Relaxed crystal structures

Ga4SbSe3 (I4/mmm), relaxed in r2SCAN+rVV10:
{"group": "I4/mmm", "cell": {"a": 5.552, "c": 10.903}, "sites": [["Ga", "4c", 0, 0.5, 0], ["Ga", "4e", 0, 0, 0.2554], ["Sb", "2a", 0, 0, 0], ["Se", "2b", 0, 0, 0.5], ["Se", "4d", 0, 0.5, 0.25]]}
